Relaxed surfaces of Sm2Mo2C3 (C2/m)

Miller indices refer to the conventional cell with roughly a = 11.9 Å, b = 3.4 Å, c = 5.8 Å, beta = 113.0°. A slab's termination, or an adsorbate's site, needn't be the most stable one. Unless it was free, the lattice is the bulk crystal's, which may come from another functional.

A (20-1) slab with N added as an adsorbate (C12Mo8NSm8), relaxed in RPBE with the first 16 atoms held:
29
Lattice="1.7131 6.4691 0 -6.8524 0 0 0 0 24.4525" pbc="T T F"
Sm -5.139 1.47 6.766
Sm -1.713 1.47 6.766
C -3.426 5.518 7.422
C 0 5.518 7.422
Mo -5.139 5.907 8.437
Mo -1.713 5.907 8.437
C -3.426 1.546 8.458
C 0 1.546 8.458
Mo -3.426 3.669 8.458
Mo 0 3.669 8.458
C -5.139 4.087 9.593
C -1.713 4.087 9.593
Sm -5.139 1.727 10.464
Sm -1.713 1.727 10.464
Sm -3.427 4.742 11.488
Sm 0 4.742 11.488
C -3.419 2.417 12.386
C -0.004 2.428 12.404
C -5.144 5.053 13.32
Mo -3.43 0.569 13.476
Mo 0.002 0.559 13.528
Mo -1.72 2.838 13.48
C -1.702 4.946 13.461
Mo -5.142 2.822 13.643
C -5.117 0.872 14.481
C -1.732 1.041 14.507
Sm -3.433 5.001 15.253
Sm 0.01 5.074 15.264
N -5.175 3.543 15.422

A (20-1) slab with N added as an adsorbate (C12Mo8NSm8), relaxed in RPBE with the first 16 atoms held:
29
Lattice="1.7131 6.4691 0 -6.8524 0 0 0 0 24.4525" pbc="T T F"
Sm -5.139 1.47 6.766
Sm -1.713 1.47 6.766
C -3.426 5.518 7.422
C 0 5.518 7.422
Mo -5.139 5.907 8.437
Mo -1.713 5.907 8.437
C -3.426 1.546 8.458
C 0 1.546 8.458
Mo -3.426 3.669 8.458
Mo 0 3.669 8.458
C -5.139 4.087 9.593
C -1.713 4.087 9.593
Sm -5.139 1.727 10.464
Sm -1.713 1.727 10.464
Sm -3.427 4.742 11.488
Sm 0 4.742 11.488
C -3.441 2.326 12.345
C 0.021 2.345 12.36
Mo -5.112 2.898 13.449
Mo -1.708 2.792 13.455
C -1.752 4.919 13.541
C -5.101 4.997 13.503
Mo -3.487 0.55 13.612
Mo 0.103 0.613 13.669
C -1.714 0.921 14.498
C -5.073 1.257 14.896
Sm 0.01 4.985 15.202
Sm -3.494 4.723 15.292
N -4.889 2.48 15.478
